Relaxed structures from a DFT study of CH2CHC(O)CHCHCHC adsorbed on Rh(111)

They can include metastable forms and reference structures, such as a clean host or a free molecule. Learned potentials proposed many of the starting structures, and made any amorphous part.

A slab (C7H6ORh64), relaxed in rev-vdW-DF2 with the first 32 atoms held:
78
Lattice="10.7803 0 0 -5.3901 9.336 0 0 0 22.5" pbc="T T F"
Rh 0 1.556 6
Rh 2.695 1.556 6
Rh 5.39 1.556 6
Rh 8.085 1.556 6
Rh -1.347 3.89 6
Rh 1.347 3.89 6
Rh 4.043 3.89 6
Rh 6.738 3.89 6
Rh -2.695 6.224 6
Rh 0 6.224 6
Rh 2.695 6.224 6
Rh 5.39 6.224 6
Rh -4.043 8.558 6
Rh -1.348 8.558 6
Rh 1.348 8.558 6
Rh 4.043 8.558 6
Rh 1.347 0.778 8.2
Rh 4.043 0.778 8.2
Rh 6.738 0.778 8.2
Rh 9.433 0.778 8.2
Rh 0 3.112 8.2
Rh 2.695 3.112 8.2
Rh 5.39 3.112 8.2
Rh 8.085 3.112 8.2
Rh -1.347 5.446 8.2
Rh 1.347 5.446 8.2
Rh 4.043 5.446 8.2
Rh 6.738 5.446 8.2
Rh -2.695 7.78 8.2
Rh 0 7.78 8.2
Rh 2.695 7.78 8.2
Rh 5.39 7.78 8.2
Rh 9.424 2.344 10.344
Rh 8.069 4.661 10.345
Rh -0.003 0.021 10.373
Rh 2.694 0.018 10.373
Rh 5.39 0.019 10.371
Rh 8.088 0.021 10.375
Rh 4.035 2.333 10.392
Rh 6.728 2.336 10.374
Rh 1.36 2.35 10.39
Rh 0.016 4.656 10.382
Rh 2.69 4.652 10.406
Rh 5.368 4.653 10.376
Rh -1.345 7.007 10.356
Rh 1.347 7.007 10.364
Rh 4.032 7.005 10.358
Rh 6.727 7.008 10.357
Rh 6.728 3.942 12.503
Rh -2.703 6.247 12.532
Rh 5.381 6.239 12.521
Rh -0.015 6.266 12.525
Rh 2.69 6.264 12.521
Rh -4.046 8.532 12.52
Rh 4.052 8.535 12.525
Rh -1.337 8.551 12.515
Rh 1.357 8.572 12.531
Rh 2.696 1.506 12.564
Rh 0.041 1.553 12.56
Rh 5.448 1.567 12.647
Rh 4.075 3.879 12.627
Rh -1.388 3.979 12.557
Rh 8.073 1.542 12.654
Rh 1.333 3.966 12.763
C -1.36 2.406 13.773
O 2.64 1.616 14.631
C -0.209 2.316 14.609
C 5.355 2.221 14.675
C 2.949 2.882 14.72
C 4.346 3.284 14.707
C 0.499 3.613 14.758
C 1.894 3.876 14.862
H 6.346 2.529 15.028
H -0.15 4.449 15.041
H 5.028 1.263 15.109
H 4.595 4.249 15.164
H 2.201 4.861 15.228
H -0.01 1.482 15.291

A slab (C7H6ORh64), relaxed in rev-vdW-DF2 with the first 32 atoms held:
78
Lattice="10.7803 0 0 -5.3901 9.336 0 0 0 22.5" pbc="T T F"
Rh 0 1.556 6
Rh 2.695 1.556 6
Rh 5.39 1.556 6
Rh 8.085 1.556 6
Rh -1.347 3.89 6
Rh 1.347 3.89 6
Rh 4.043 3.89 6
Rh 6.738 3.89 6
Rh -2.695 6.224 6
Rh 0 6.224 6
Rh 2.695 6.224 6
Rh 5.39 6.224 6
Rh -4.043 8.558 6
Rh -1.348 8.558 6
Rh 1.348 8.558 6
Rh 4.043 8.558 6
Rh 1.347 0.778 8.2
Rh 4.043 0.778 8.2
Rh 6.738 0.778 8.2
Rh 9.433 0.778 8.2
Rh 0 3.112 8.2
Rh 2.695 3.112 8.2
Rh 5.39 3.112 8.2
Rh 8.085 3.112 8.2
Rh -1.347 5.446 8.2
Rh 1.347 5.446 8.2
Rh 4.043 5.446 8.2
Rh 6.738 5.446 8.2
Rh -2.695 7.78 8.2
Rh 0 7.78 8.2
Rh 2.695 7.78 8.2
Rh 5.39 7.78 8.2
Rh 5.383 0.002 10.358
Rh 8.088 0.005 10.351
Rh -1.344 2.347 10.376
Rh 1.342 2.336 10.354
Rh 4.043 2.339 10.355
Rh 6.744 2.341 10.353
Rh -2.683 4.672 10.39
Rh -0.014 4.684 10.392
Rh 2.686 4.674 10.367
Rh 5.4 4.671 10.354
Rh -1.357 7 10.369
Rh 1.331 6.997 10.383
Rh 4.045 7.009 10.362
Rh 6.74 6.996 10.377
Rh -5.388 9.332 10.384
Rh -2.706 9.326 10.387
Rh 8.079 1.545 12.514
Rh 0.01 1.573 12.513
Rh 2.714 1.589 12.518
Rh 5.399 1.573 12.522
Rh 1.388 3.889 12.524
Rh 4.049 3.907 12.524
Rh 6.696 3.881 12.511
Rh 2.654 6.211 12.528
Rh -1.312 8.611 12.515
Rh 1.363 8.579 12.52
Rh -2.719 6.193 12.585
Rh 5.337 6.212 12.631
Rh -0.005 6.272 12.588
Rh 3.981 8.572 12.649
Rh -1.337 3.842 12.706
Rh -3.966 8.608 12.708
C 5.268 7.754 13.856
O -0.555 6.457 14.613
C -0.462 3.584 14.702
C -1.687 5.797 14.668
C -2.986 6.428 14.703
H 0.484 4.124 14.84
C -1.672 4.324 14.76
C -3.235 7.853 14.794
C -4.577 8.363 14.754
H 6.957 5.782 14.992
H -0.467 2.554 15.066
H 8.192 3.845 15.12
H -2.446 8.493 15.204
H -4.846 9.263 15.315

A slab (C7H6ORh64), relaxed in rev-vdW-DF2 with the first 32 atoms held:
78
Lattice="10.7803 0 0 -5.3901 9.336 0 0 0 22.5" pbc="T T F"
Rh 0 1.556 6
Rh 2.695 1.556 6
Rh 5.39 1.556 6
Rh 8.085 1.556 6
Rh -1.347 3.89 6
Rh 1.347 3.89 6
Rh 4.043 3.89 6
Rh 6.738 3.89 6
Rh -2.695 6.224 6
Rh 0 6.224 6
Rh 2.695 6.224 6
Rh 5.39 6.224 6
Rh -4.043 8.558 6
Rh -1.348 8.558 6
Rh 1.348 8.558 6
Rh 4.043 8.558 6
Rh 1.347 0.778 8.2
Rh 4.043 0.778 8.2
Rh 6.738 0.778 8.2
Rh 9.433 0.778 8.2
Rh 0 3.112 8.2
Rh 2.695 3.112 8.2
Rh 5.39 3.112 8.2
Rh 8.085 3.112 8.2
Rh -1.347 5.446 8.2
Rh 1.347 5.446 8.2
Rh 4.043 5.446 8.2
Rh 6.738 5.446 8.2
Rh -2.695 7.78 8.2
Rh 0 7.78 8.2
Rh 2.695 7.78 8.2
Rh 5.39 7.78 8.2
Rh 8.071 0.012 10.33
Rh 0.007 0 10.367
Rh 5.386 0.005 10.367
Rh 1.331 2.324 10.372
Rh 4.032 2.334 10.358
Rh 6.723 2.348 10.351
Rh 9.436 2.325 10.387
Rh -2.696 4.685 10.39
Rh -0.007 4.673 10.36
Rh 2.684 4.672 10.357
Rh 5.39 4.699 10.395
Rh -4.037 7.006 10.391
Rh -1.359 7.001 10.38
Rh 1.349 7.023 10.377
Rh 4.058 7.002 10.373
Rh -2.706 9.326 10.376
Rh 2.696 1.577 12.521
Rh 5.339 1.595 12.523
Rh -1.328 3.885 12.532
Rh 1.33 3.877 12.526
Rh 4.021 3.892 12.523
Rh 6.724 3.888 12.528
Rh 0.027 6.241 12.526
Rh 2.671 6.184 12.518
Rh 4.024 8.533 12.487
Rh -1.309 8.577 12.523
Rh 8.057 1.649 12.587
Rh 5.356 6.216 12.605
Rh -4.027 8.583 12.619
Rh -0.012 1.527 12.693
Rh -2.63 6.203 12.725
Rh 1.317 8.578 12.67
C 8.103 0.115 13.789
C 10.465 0.489 14.639
O 5.53 6.769 14.589
C -4.259 7.648 14.629
C 3.82 9.026 14.571
C -2.891 7.096 14.727
C -4.446 9.087 14.732
C -2.668 5.7 14.828
H 7.259 5.051 15.046
H -2.088 7.799 14.983
H 1.799 0.312 15.124
H -0.348 1.453 15.173
H -1.697 5.345 15.178
H 3.741 8.126 15.192

A slab (C7H6ORh64), relaxed in rev-vdW-DF2 with the first 32 atoms held:
78
Lattice="10.7803 0 0 -5.3901 9.336 0 0 0 22.5" pbc="T T F"
Rh 0 1.556 6
Rh 2.695 1.556 6
Rh 5.39 1.556 6
Rh 8.085 1.556 6
Rh -1.347 3.89 6
Rh 1.347 3.89 6
Rh 4.043 3.89 6
Rh 6.738 3.89 6
Rh -2.695 6.224 6
Rh 0 6.224 6
Rh 2.695 6.224 6
Rh 5.39 6.224 6
Rh -4.043 8.558 6
Rh -1.348 8.558 6
Rh 1.348 8.558 6
Rh 4.043 8.558 6
Rh 1.347 0.778 8.2
Rh 4.043 0.778 8.2
Rh 6.738 0.778 8.2
Rh 9.433 0.778 8.2
Rh 0 3.112 8.2
Rh 2.695 3.112 8.2
Rh 5.39 3.112 8.2
Rh 8.085 3.112 8.2
Rh -1.347 5.446 8.2
Rh 1.347 5.446 8.2
Rh 4.043 5.446 8.2
Rh 6.738 5.446 8.2
Rh -2.695 7.78 8.2
Rh 0 7.78 8.2
Rh 2.695 7.78 8.2
Rh 5.39 7.78 8.2
Rh -4.038 7.005 10.35
Rh 5.393 0.004 10.35
Rh 8.083 0 10.357
Rh 10.769 0.008 10.377
Rh 1.332 2.334 10.377
Rh 6.736 2.349 10.363
Rh 9.432 2.33 10.37
Rh 4.028 2.355 10.376
Rh 0 4.665 10.368
Rh 2.692 4.685 10.387
Rh 5.388 4.698 10.373
Rh 8.078 4.665 10.363
Rh -1.343 6.999 10.356
Rh 1.373 6.989 10.39
Rh 4.041 7.006 10.382
Rh -2.721 9.334 10.386
Rh 2.69 1.547 12.522
Rh 5.376 1.526 12.514
Rh 8.038 1.589 12.521
Rh -1.364 3.891 12.54
Rh 1.291 3.885 12.529
Rh -2.63 6.229 12.508
Rh -0.01 6.229 12.535
Rh -1.341 8.562 12.524
Rh 1.302 8.571 12.512
Rh 3.968 3.857 12.567
Rh 5.451 6.276 12.592
Rh -4.006 8.548 12.563
Rh 3.99 8.619 12.574
Rh 0.002 1.561 12.662
Rh 6.764 3.866 12.651
Rh 2.651 6.236 12.767
C 5.375 4.682 13.753
O 5.665 7.396 14.412
C 4.421 7.879 14.555
C -0.125 0.962 14.702
C 4.288 4.529 14.654
C 3.269 6.967 14.74
C 4.206 9.301 14.684
C 3.238 5.539 14.828
H 8.602 0.275 15.024
H 0.867 0.586 14.986
H -0.39 1.891 15.221
H 2.398 7.467 15.176
H 4.251 3.665 15.327
H 2.357 5.145 15.345

A slab (C7H6ORh64), relaxed in rev-vdW-DF2 with the first 32 atoms held:
78
Lattice="10.7803 0 0 -5.3901 9.336 0 0 0 22.5" pbc="T T F"
Rh 0 1.556 6
Rh 2.695 1.556 6
Rh 5.39 1.556 6
Rh 8.085 1.556 6
Rh -1.347 3.89 6
Rh 1.347 3.89 6
Rh 4.043 3.89 6
Rh 6.738 3.89 6
Rh -2.695 6.224 6
Rh 0 6.224 6
Rh 2.695 6.224 6
Rh 5.39 6.224 6
Rh -4.043 8.558 6
Rh -1.348 8.558 6
Rh 1.348 8.558 6
Rh 4.043 8.558 6
Rh 1.347 0.778 8.2
Rh 4.043 0.778 8.2
Rh 6.738 0.778 8.2
Rh 9.433 0.778 8.2
Rh 0 3.112 8.2
Rh 2.695 3.112 8.2
Rh 5.39 3.112 8.2
Rh 8.085 3.112 8.2
Rh -1.347 5.446 8.2
Rh 1.347 5.446 8.2
Rh 4.043 5.446 8.2
Rh 6.738 5.446 8.2
Rh -2.695 7.78 8.2
Rh 0 7.78 8.2
Rh 2.695 7.78 8.2
Rh 5.39 7.78 8.2
Rh 8.071 0.008 10.343
Rh 5.383 0 10.361
Rh 10.764 0.007 10.367
Rh -1.331 2.333 10.39
Rh 1.338 2.336 10.381
Rh 4.036 2.339 10.359
Rh 6.742 2.342 10.358
Rh -2.681 4.663 10.372
Rh 0.005 4.663 10.388
Rh 2.682 4.668 10.38
Rh 5.392 4.686 10.369
Rh -4.044 7.003 10.375
Rh -1.345 6.991 10.373
Rh 1.332 6.99 10.376
Rh 4.032 7.008 10.37
Rh -2.705 9.333 10.369
Rh 8.033 1.542 12.512
Rh 2.754 1.552 12.509
Rh 5.393 1.566 12.522
Rh 4.073 3.92 12.521
Rh 6.712 3.915 12.528
Rh -2.702 6.22 12.518
Rh 2.643 6.21 12.527
Rh -1.336 8.559 12.527
Rh 1.328 8.552 12.528
Rh -0.027 1.544 12.625
Rh -1.378 3.888 12.59
Rh 1.408 3.871 12.575
Rh -3.992 8.565 12.59
Rh 3.953 8.554 12.601
Rh -0.046 6.222 12.675
Rh 5.364 6.244 12.712
C 5.281 7.892 13.853
O 1.282 3.532 14.632
C 0.806 0.773 14.713
C -0.277 1.711 14.732
C 0.035 3.152 14.687
C -1.007 4.178 14.679
C -0.583 5.59 14.672
C -4.604 8.645 14.674
H 1.784 1.196 14.986
H 9.494 1.401 15.022
H -1.97 3.914 15.136
H 0.412 5.773 15.106
H -1.346 6.278 15.056
H -3.888 8.126 15.322
